Relaxed surfaces of Hf3Pd3Al2 (P63/mcm)

Miller indices refer to the conventional cell with roughly a = 7.9 Å, c = 5.3 Å. A slab's termination, or an adsorbate's site, needn't be the most stable one. Unless it was free, the lattice is the bulk crystal's, which may come from another functional.

A (0001) slab (8 Al, 12 Hf and 12 Pd atoms), relaxed in RPBE:
32
Lattice="7.9547 0 0 -3.9773 6.889 0 0 0 25.5822" pbc="T T F"
Al 0 4.593 7.623
Hf 0.993 1.816 8.894
Pd -1.55 2.715 8.882
Pd 2.401 4.189 8.882
Hf -2.902 5.121 8.894
Hf 1.908 6.841 8.894
Pd -0.851 6.874 8.882
Al 3.977 2.296 9.928
Al 0 4.593 10.247
Hf 1.962 0.021 11.454
Hf 6.956 1.688 11.454
Pd 1.586 2.783 11.491
Pd -2.36 4.124 11.491
Hf 3.014 5.18 11.454
Pd 0.774 6.871 11.491
Al 3.977 2.296 12.685
Al 0 4.593 12.897
Pd 3.203 0.018 14.091
Hf 0.963 1.709 14.129
Pd 6.337 2.765 14.091
Pd 2.392 4.106 14.091
Hf -2.979 5.201 14.129
Hf 2.016 6.868 14.129
Al 3.977 2.296 15.335
Al 0 4.593 15.654
Hf 2.069 0.048 16.689
Pd 4.828 0.015 16.7
Hf 6.879 1.768 16.689
Pd 1.576 2.7 16.7
Pd 5.528 4.174 16.7
Hf 2.984 5.073 16.689
Al 3.977 2.296 17.959

A (0001) slab with CO added as an adsorbate (8 Al, 1 C, 12 Hf, 1 O and 12 Pd atoms), relaxed in RPBE with the first 23 atoms held:
34
Lattice="7.9547 0 0 -3.9773 6.889 0 0 0 25.5822" pbc="T T F"
Al 0 4.593 6.373
Hf 0.993 1.816 7.644
Pd -1.55 2.715 7.632
Pd 2.401 4.189 7.632
Hf -2.902 5.121 7.644
Hf 1.908 6.841 7.644
Pd -0.851 6.874 7.632
Al 3.977 2.296 8.678
Al 0 4.593 8.997
Hf 1.962 0.021 10.204
Hf 6.956 1.688 10.204
Pd 1.586 2.783 10.241
Pd -2.36 4.124 10.241
Hf 3.014 5.18 10.204
Pd 0.774 6.871 10.241
Al 3.977 2.296 11.435
Al 0 4.593 11.647
Pd 3.203 0.018 12.841
Pd 6.337 2.765 12.841
Pd 2.392 4.106 12.841
Hf 0.963 1.709 12.879
Hf -2.979 5.201 12.879
Hf 2.016 6.868 12.879
Al 3.99 2.309 14.078
Al 0.01 4.608 14.416
Pd 4.664 0.075 15.383
Pd 1.665 2.824 15.39
Pd 5.599 4.037 15.4
Hf 1.883 0.054 15.547
Hf 6.999 1.608 15.58
Hf 3.091 5.225 15.588
C 0.193 0.001 16.696
Al 3.945 2.343 16.67
O 2.897 6.819 17.149
